Relaxed structures: amorphous Ta66Hf13Si12Zr9 oxide

A learned potential made each cell by melting and quenching, and DFT then relaxed it at 0 K.

A cell of the glass, with its volume free (Hf4O70Si3Ta20Zr3), relaxed in r2SCAN+rVV10:
100
Lattice="11.0578 0 0 0 11.0578 0 0 0 11.0578" pbc="T T T"
O 0.333 3.264 0.076
O 7.047 2.444 0.272
O 2.732 4.02 0.429
O 2.516 1.175 0.472
O 6.9 8.1 0.634
Ta 9.965 7.699 0.759
O 2.676 9.605 0.815
O 7.477 11.019 0.776
O 9.832 5.798 1.011
Ta 5.8 6.636 1.044
Hf 2.157 7.767 1.088
Zr 4.035 10.99 1.073
O 9.403 9.485 1.153
Ta 5.894 3.225 1.505
O 9.142 3.347 1.509
O 4.208 7.589 1.45
O 4.757 1.844 1.75
O 7.046 5.346 1.753
Si 3.003 4.61 1.939
O 4.63 4.854 1.866
Ta 7.607 9.469 1.866
O 5.542 9.785 2.1
O 2.166 5.95 2.208
O 0.386 7.755 2.289
O 8.64 7.665 2.474
O 8.715 0.905 3.099
O 6.935 3.017 3.07
O 2.703 3.586 3.13
O 5.959 7.273 3.095
O 3.521 10.506 3.213
O 10.871 2.651 3.273
Ta 8.86 2.809 3.287
O 2.697 8.077 3.333
Ta 4.512 8.613 3.294
Zr 7.803 6.295 3.549
O 7.528 9.852 3.774
Ta 1.115 6.985 3.945
O 0.578 5.12 4.004
O 8.918 4.649 4.245
Ta 1.242 3.11 4.273
Si 3.215 0.343 4.519
O 1.975 1.368 4.469
O 4.607 1.201 4.693
Ta 8.407 0.104 4.855
O 10.379 7.099 4.867
O 9.076 2.061 5.189
O 4.722 8.531 5.209
O 2.473 6.117 5.323
O 7.406 7.239 5.303
O 1.257 8.409 5.442
O 9.762 9.968 5.449
Zr 10.386 5.172 5.743
O 5.297 5.78 5.748
O 2.92 10.439 5.766
O 6.714 3.225 5.867
O 7.058 0.659 6.04
O 0.604 3.615 5.995
O 3.816 3.446 6.084
Ta 5.263 2.153 6.151
Ta 3.654 5.325 6.532
Ta 6.115 7.374 6.632
Ta 10.585 8.623 6.576
Ta 2.986 8.754 6.674
Hf 8.385 2.634 7.026
O 9.067 4.521 7.19
O 10.846 6.547 7.345
O 4.128 7.263 7.291
O 8.948 8.038 7.299
O 9.633 1.226 7.644
O 6.196 9.035 7.644
O 4.864 1.11 7.682
O 1.562 8.224 7.864
O 10.865 9.995 7.869
O 6.921 6.213 8.015
O 3.681 9.762 8.087
O 4.763 4.761 8.214
O 2.421 5.434 8.203
O 6.887 2.992 8.388
Hf 8.998 6.385 8.515
Si 10.52 0.324 8.64
Ta 5.385 10.551 8.552
O 7.12 0.367 8.986
O 0.82 1.107 9.115
Hf 1.073 6.705 9.073
O 2.852 3.135 9.185
Ta 6.408 4.539 9.235
O 10.645 5.351 9.533
Ta 3.545 4.853 9.84
O 9.11 2.666 9.897
O 9.688 0.044 10.017
O 8.084 5.077 10.008
O 9.192 7.59 10.081
Ta 1.687 2.251 10.34
O 4.946 10.618 10.347
Ta 8.097 1.048 10.389
O 5.234 6.116 10.358
O 5.184 3.757 10.519
O 2.612 6.439 10.485
O 0.589 7.829 10.786
Ta 9.739 4.195 10.944

A cell of the glass, with its volume free (Hf4O70Si4Ta20Zr2), relaxed in r2SCAN+rVV10:
100
Lattice="10.9518 0 0 0 10.9518 0 0 0 10.9518" pbc="T T T"
Zr 8.414 0.428 0.153
O 6.281 3.058 0.581
O 9.033 2.119 0.791
Ta 2.562 6.956 0.777
Hf 8.188 3.887 0.891
O 4.503 7.029 0.946
O 6.536 0.427 1.13
O 7.066 5.793 1.06
O 9.705 5.166 1.228
Si 2.06 0.939 1.484
Ta 5.177 1.644 1.474
O 1.425 5.701 1.558
O 3.843 3.379 1.764
O 10.926 7.879 1.787
O 9.195 10.393 1.755
O 1.188 10.569 1.823
O 3.595 0.626 1.892
O 1.456 2.132 2.396
O 2.672 8.059 2.493
Ta 10.751 5.908 2.568
Ta 1.006 9.004 2.85
O 7.854 4.071 3.011
O 5.543 5.312 2.999
Ta 7.19 6.215 3.017
O 6.602 7.942 3.078
O 5.556 2.404 3.279
Ta 4.173 4.084 3.411
O 7.878 1.348 3.5
O 9.123 6.691 3.519
Ta 9.126 10.91 3.522
O 0.15 4.32 3.627
O 3.118 5.693 3.557
O 0.702 7.214 4.019
O 10.335 1.45 4.088
Ta 0.848 2.586 4.144
O 10.673 9.732 4.148
Ta 7.164 2.866 4.438
O 8.237 9.528 4.419
O 2.834 3.256 4.645
Ta 2.811 7.272 4.575
O 2.108 9.234 4.686
O 6.869 6.312 5.039
O 5.619 10.271 4.992
O 5.529 3.951 5.126
O 4.513 7.742 5.056
Hf 6.49 8.498 5.077
Zr 9.953 7.979 5.183
O 1.743 1.072 5.259
O 6.783 1.567 5.81
O 4.239 1.507 5.894
O 8.067 3.907 5.866
Si 5.533 0.572 5.96
O 10.357 6.137 5.976
O 2.161 6.218 6.014
O 0.839 3.353 6.09
O 8.329 8.094 6.379
Ta 1.517 10.401 6.38
Ta 6.292 5.137 6.469
Ta 2.831 2.556 6.591
O 0.458 8.688 6.636
O 10.728 0.195 6.847
Ta 0.67 5.153 6.846
O 3.394 10.037 6.838
O 4.726 5.781 7.181
O 6.058 8.314 7.216
O 8.255 10.843 7.329
O 5.655 10.9 7.529
O 2.622 4.261 7.622
O 1.927 1.289 7.697
O 6.454 3.579 7.711
O 7.741 5.877 7.651
O 9.273 2.19 7.812
Si 9.621 0.604 7.913
Ta 8.548 3.901 7.95
O 2.863 7.863 7.897
O 10.25 4.625 8.118
Ta 4.443 8.988 8.051
O 4.02 2.232 8.336
Ta 7.95 7.864 8.283
O 1.206 6.26 8.405
Si 7.043 10.884 8.389
Ta 3.227 5.988 8.461
O 1.588 10.129 8.579
Hf 0.81 8.302 8.707
O 9.718 8.077 8.8
O 7.194 9.517 9.241
Ta 3.01 0.762 9.31
O 4.684 7.375 9.282
O 7.042 1.181 9.421
O 9.679 0.196 9.488
Hf 5.741 2.865 9.51
O 4.117 10.167 9.522
O 5.154 4.802 9.738
O 7.957 3.895 9.759
O 7.247 7.063 9.856
O 2.878 5.683 10.278
O 4.442 1.611 10.555
O 1.711 8.11 10.557
Ta 5.723 6.32 10.65
O 1.921 1.14 10.804

A cell of the glass, with its volume free (Hf4O72Si4Ta20Zr3), relaxed in r2SCAN+rVV10:
103
Lattice="11.2295 0 0 0 11.2295 0 0 0 11.2295" pbc="T T T"
O 9.613 2.365 0.142
O 7.103 1.418 0.298
O 10.708 4.901 0.331
Si 10.921 3.274 0.432
O 1.975 9.441 0.43
O 3.738 7.301 0.598
Ta 1.946 7.661 0.791
O 8.828 10.16 0.772
O 2.789 3.729 0.913
O 6.223 6.547 0.907
O 2.346 1.225 0.967
Hf 9.374 6.333 0.97
Ta 3.517 10.899 0.969
Ta 8.707 1.004 1.189
O 6.139 3.513 1.29
O 11.096 7.393 1.325
O 6.468 8.862 1.437
O 4.94 0.629 1.691
O 0.387 2.894 1.797
O 10.465 0.573 1.934
O 8.736 4.991 2.259
O 8.822 7.735 2.348
Ta 2.227 2.715 2.39
O 8.312 2.424 2.546
O 7.5 0.152 2.603
Zr 6.012 1.974 2.617
Ta 6.123 7.197 2.745
Ta 7.873 9.513 2.664
O 3.176 10.147 2.664
O 1.86 7.429 2.788
O 4.155 2.847 3.144
O 4.391 7.565 3.15
Zr 10.9 8.168 3.224
Si 8.871 3.788 3.288
O 1.558 0.952 3.622
O 9.603 9.846 3.552
Ta 11.019 0.217 3.66
O 6.452 5.717 3.779
O 10.371 3.603 3.858
O 1.872 3.674 3.944
O 6.864 8.611 3.932
O 0.752 9.761 3.946
Si 3.01 7.28 3.994
O 6.143 1.662 4.63
O 3.238 5.842 4.63
Hf 2.671 10.377 4.551
O 8.12 3.888 4.742
O 11.078 6.946 4.662
O 10.06 1.184 4.881
Hf 3.655 3.915 4.866
O 4.68 10.508 4.986
O 2.781 8.461 5.052
O 8.548 6.601 5.365
O 3.65 1.791 5.517
Ta 10.286 3.069 5.704
Ta 6.962 5.237 5.655
O 5.473 4.153 5.778
Ta 5.295 0.665 5.965
Ta 10.088 6.727 6.311
O 6.09 6.862 6.297
O 1.565 11.124 6.342
O 0.673 2.474 6.36
O 10.379 4.866 6.369
O 11.002 8.558 6.732
O 2.855 3.769 6.812
Ta 2.289 1.602 6.948
O 6.955 0.365 6.992
O 9.033 2.513 6.998
O 4.922 9.245 7.442
O 7.608 4.944 7.502
O 3.69 6.188 7.518
O 4.059 0.544 7.567
O 10.167 0.148 7.65
Si 2.619 5.032 7.805
Ta 5.102 7.428 7.783
Ta 0.178 9.969 7.833
O 1.103 5.672 7.862
O 9.007 7.27 7.893
Ta 8.349 1.072 8.015
O 2.024 1.824 8.727
O 1.909 9.87 8.658
Ta 8.227 5.903 8.983
Zr 3.822 10.167 9.019
O 7.468 2.267 9.143
O 10.048 5.176 9.112
O 6.322 6.765 9.204
O 2.568 4.435 9.337
O 10.452 9.321 9.373
O 4.188 8.034 9.475
O 8.484 11.07 9.52
Ta 0.624 5.108 9.696
O 6.889 9.053 10.011
O 4.852 3.103 10.065
O 3.647 0.554 10.283
Ta 8.732 9.373 10.26
O 0.717 3.208 10.383
Hf 2.93 2.516 10.452
O 7.703 4.726 10.487
O 1.265 6.659 10.505
O 8.776 7.324 10.561
Ta 6.58 3.165 10.722
Ta 5.526 7.96 10.949
O 4.62 9.725 11.094

A cell of the glass, with its volume free (Hf4O70Si3Ta20Zr3), relaxed in r2SCAN+rVV10:
100
Lattice="11.0348 0 0 0 11.0348 0 0 0 11.0348" pbc="T T T"
Zr 3.141 9.517 0.018
Hf 5.163 3.368 0.133
O 0.234 5.859 0.095
Ta 9.729 9.506 0.117
Ta 7.031 0.156 0.214
O 3.003 7.454 0.321
O 5.132 10.18 0.289
O 4.449 5.46 0.522
O 6.276 1.751 0.718
O 8.416 8.091 0.666
O 2.234 0.269 0.931
O 3.227 2.792 1.023
O 8.837 11.015 1.098
O 7.176 5.369 1.49
O 10.761 3.832 1.807
Ta 0.148 5.671 1.967
O 5.685 7.741 2.009
O 3.387 9.053 2.022
O 2.276 5.167 2.058
Ta 7.587 7.176 2.079
O 10.296 9.298 2.095
O 1.19 7.451 2.154
O 6.868 10.468 2.151
O 5.335 3.524 2.268
O 9.573 6.443 2.334
Hf 3.474 6.94 2.288
Ta 5.101 9.845 2.46
O 4.237 0.421 2.832
Ta 3.344 3.743 2.764
Zr 2.202 0.562 3.046
O 10.358 1.033 2.985
Si 0.481 8.651 2.994
O 1.633 2.588 3.111
Ta 7.045 4.296 3.114
Hf 8.768 10.543 3.212
O 8.647 3.331 3.307
Ta 10.586 2.782 3.394
O 1.368 9.904 3.387
O 4.253 5.405 3.494
O 7.976 8.531 3.565
O 7.422 6.067 3.831
O 0.589 5.209 4.01
O 2.695 7.271 4.216
O 5.064 9.044 4.161
O 7.669 0.718 4.36
O 0.143 7.96 4.439
O 3.659 3.258 4.637
O 6.154 4.064 4.748
O 9.94 10.213 4.867
O 2.55 0.719 5.003
Ta 1.386 6.417 5.184
O 10.715 2.739 5.316
Hf 7.313 7.516 5.362
O 5.187 0.204 5.53
Ta 4.635 5.043 5.483
O 5.428 6.683 5.502
Si 5.195 9.624 5.664
O 9.496 5.104 5.806
Ta 6.892 1.279 5.991
Ta 3.628 1.729 6.136
O 9.176 7.797 6.128
O 8.015 2.799 6.218
O 2.726 5.404 6.249
Ta 10.604 9.112 6.174
O 6.648 9.175 6.154
O 5.388 2.371 6.521
O 4.009 9.047 6.58
O 0.385 7.11 6.709
Ta 9.703 3.36 6.791
O 1.307 9.639 6.92
O 2.464 2.832 7.089
O 5.391 4.72 7.252
Ta 9.552 6.225 7.33
O 7.553 6.628 7.309
O 7.578 0.374 7.414
O 3.645 0.448 7.573
O 9.769 9.894 7.65
O 11.023 4.615 7.718
Ta 2.878 9.827 7.883
O 9.976 1.859 7.985
O 8.557 4.617 8.192
Zr 1.885 4.271 8.294
Ta 6.663 5.246 8.458
Ta 9.102 0.347 8.741
O 10.152 6.929 9.025
O 1.811 6.419 9.206
O 3.505 8.551 9.217
O 3.624 4.631 9.301
O 5.615 6.648 9.302
O 2.398 10.852 9.592
O 1.459 2.829 9.712
O 7.855 1.248 9.89
O 4.266 1.964 9.92
O 6.491 4.066 9.898
Ta 3.851 6.375 9.982
Si 0.438 6.961 9.969
O 8.155 9.849 9.992
O 10.45 10.932 10.07
Ta 2.578 1.606 10.528
O 0.372 8.484 10.611

A cell of the glass, with its volume free (Hf4O72Si4Ta20Zr3), relaxed in r2SCAN+rVV10:
103
Lattice="11.1146 0 0 0 11.1146 0 0 0 11.1146" pbc="T T T"
O 0.585 11.008 0.1
O 0.543 2.47 0.216
O 6.956 5.435 0.155
O 3.484 7.518 0.243
O 0.244 5.283 0.335
Hf 2.391 1.078 0.448
Ta 8.265 9.018 0.376
O 4.45 1.158 0.462
O 2.708 10.052 0.592
O 0.92 8.032 0.72
O 8.849 3.817 1.056
Ta 10.545 6.912 1.168
O 6.875 8.037 1.404
Zr 6.099 1.027 1.648
O 9.802 1.221 1.634
O 9.944 8.928 1.608
Ta 0.838 9.717 1.623
O 5.063 5.892 1.72
Si 3.892 7.014 1.72
O 7.488 10.437 1.809
O 8.795 6.448 1.869
Hf 10.495 3.093 1.952
Ta 6.93 5.96 2.073
O 1.935 0.621 2.31
O 2.635 6.291 2.412
O 5.126 10.71 2.54
O 4.519 8.202 2.598
O 1.05 3.917 2.715
O 0.077 6.425 2.836
O 5.143 2.351 2.911
Ta 6.115 9.164 2.943
O 2.053 9.23 2.955
O 6.98 4.362 3.174
O 11.028 10.53 3.233
O 7.522 1.46 3.327
Zr 9.096 11.021 3.478
Ta 1.61 5.436 3.726
O 6.778 7.057 3.722
O 9.741 2.967 3.788
O 7.991 9.293 3.924
Ta 6.423 2.833 4.138
Ta 2.013 10.839 4.087
O 3.228 4.734 4.533
O 9.122 5.702 4.488
O 3.69 0.216 4.739
O 1.079 1.383 4.68
Ta 8.423 7.49 4.721
O 5.513 9.324 4.802
O 10.207 8.269 4.94
O 1.463 6.762 5.184
Ta 9.585 4.09 5.289
O 0.44 4.284 5.303
O 1.72 9.574 5.458
O 9.414 11.077 5.496
O 6.164 1.072 5.669
O 7.855 3.143 5.709
O 5.346 3.559 5.664
Si 3.864 4.199 5.91
Ta 5.034 10.643 6.006
Ta 1.099 2.484 6.129
Ta 0.541 8.125 6.076
O 2.88 3.021 6.447
O 8.009 7.338 6.43
O 10.243 2.708 6.76
O 9.371 5.087 7.12
O 3.877 5.313 7.068
Ta 6.922 2.136 7.24
O 3.588 10.485 7.212
O 0.288 9.826 7.325
O 1.197 1.213 7.396
O 6.007 9.578 7.363
Ta 9.676 10.691 7.384
O 10.944 7.248 7.57
O 8.115 0.868 7.736
O 8.92 9.168 7.992
O 5.395 1.679 8.218
Hf 2.015 10.701 8.3
Ta 9.725 3.696 8.396
Zr 9.024 7.02 8.378
O 7.613 3.469 8.484
Si 4.006 5.525 8.678
O 4.505 7.047 8.79
O 7.103 7.041 8.819
O 10.495 0.502 8.911
O 0.478 3.73 8.864
Ta 5.84 8.462 8.858
O 4.844 4.28 9.307
O 2.527 5.378 9.441
O 2.096 9.023 9.395
O 2.853 0.988 9.538
O 9.188 5.13 9.615
Hf 4.609 2.373 9.922
O 9.298 2.554 9.99
O 4.587 9.427 9.966
O 7.06 9.263 10.108
Ta 1.43 4.215 10.425
Ta 7.795 3.941 10.631
O 9.328 7.659 10.559
Si 3.175 8.937 10.602
Ta 10.155 0.943 10.736
O 8.896 10.739 10.85
O 6.492 2.522 10.974
O 2.93 3.176 10.999

A cell of the glass, with its volume free (Hf4O70Si4Ta20Zr2), relaxed in r2SCAN+rVV10:
100
Lattice="11.2517 0 0 0 11.2517 0 0 0 11.2517" pbc="T T T"
O 0.694 4.653 0.025
O 7.156 4.718 0.012
O 9.308 8.264 0.108
Ta 7.845 9.681 0.078
O 8.812 2.184 0.212
O 2.764 3.228 0.272
O 0.028 1.926 0.438
Ta 8.108 6.361 0.466
Ta 10.951 9.213 0.536
Si 3.35 4.631 0.783
Si 2.918 10.659 0.757
O 6.21 2.383 0.886
O 0.494 7.556 0.925
O 4.703 7.256 1.006
O 7.163 8.069 1.117
O 6.747 10.732 1.197
Ta 0.107 5.684 1.525
O 1.52 10.263 1.511
O 4.674 4.527 1.674
O 4.129 11.145 1.72
Ta 9.856 2.492 1.832
O 2.288 5.45 1.764
Ta 6.495 3.822 2.016
O 8.394 3.782 2.108
O 10.372 10.035 2.125
O 6.971 5.878 2.239
O 9.493 6.474 2.191
Si 5.58 10.796 2.347
O 10.893 4.02 2.365
Ta 5.697 7.457 2.646
O 5.381 9.276 2.916
O 0.255 1.307 2.977
Ta 0.611 10.69 3.317
O 9.117 1.69 3.368
O 0.787 6.196 3.4
O 6.104 0.488 3.526
O 4.3 6.602 3.641
O 6.121 3.114 3.712
Ta 2.682 5.553 3.77
O 0.638 8.778 3.792
Ta 8.607 6.441 3.892
O 2.967 3.789 4.098
O 7.135 7.566 4.059
O 2.327 10.907 4.264
Si 5.889 1.729 4.553
O 8.464 4.826 4.834
Zr 10.512 1.644 4.855
O 9.952 7.161 4.903
O 4.325 1.656 4.955
O 10.889 10.996 4.972
Ta 0.685 7.508 5.122
O 0.923 2.607 5.445
O 2.009 6.067 5.447
O 2.355 8.534 5.588
Ta 2.797 2.533 5.687
O 6.827 1.747 5.851
Ta 2.862 10.257 5.993
O 9.22 2.583 6.188
O 4.642 10.014 6.421
Ta 8.698 4.392 6.721
O 2.623 0.894 6.801
O 3.427 3.743 6.885
O 0.194 8.076 6.88
O 7.457 5.785 7.139
O 6.416 8.251 7.283
O 7.025 11.018 7.399
Ta 7.987 1.439 7.456
O 10.199 5.09 7.458
O 1.919 9.964 7.752
O 9.645 0.728 7.898
O 7.786 3.358 8.114
Ta 5.755 9.905 8.092
O 4.854 5.77 8.275
Ta 6.415 6.741 8.352
Ta 0.881 8.415 8.633
Hf 3.653 4.208 8.843
Hf 2.505 0.385 8.911
O 4.411 10.868 8.952
O 2.756 2.344 9.1
O 1.552 4.444 9.073
O 2.396 7.5 9.22
O 10.904 7.189 9.288
O 0.622 1.099 9.379
O 7.731 1.277 9.411
Zr 10.946 5.177 9.424
O 5.135 8.128 9.446
O 5.241 3.262 9.513
O 10.513 3.196 9.577
O 7.032 9.735 9.725
O 7.542 6.804 9.906
Hf 9.892 1.222 9.95
O 0.546 9.654 10.073
Hf 6.942 2.893 10.345
Ta 1.228 2.774 10.37
Ta 3.816 7.582 10.587
O 3.577 5.548 10.669
O 2.617 0.515 10.921
O 9.469 10.705 11.005
O 9.804 5.625 11.231
O 3.281 9.244 11.245
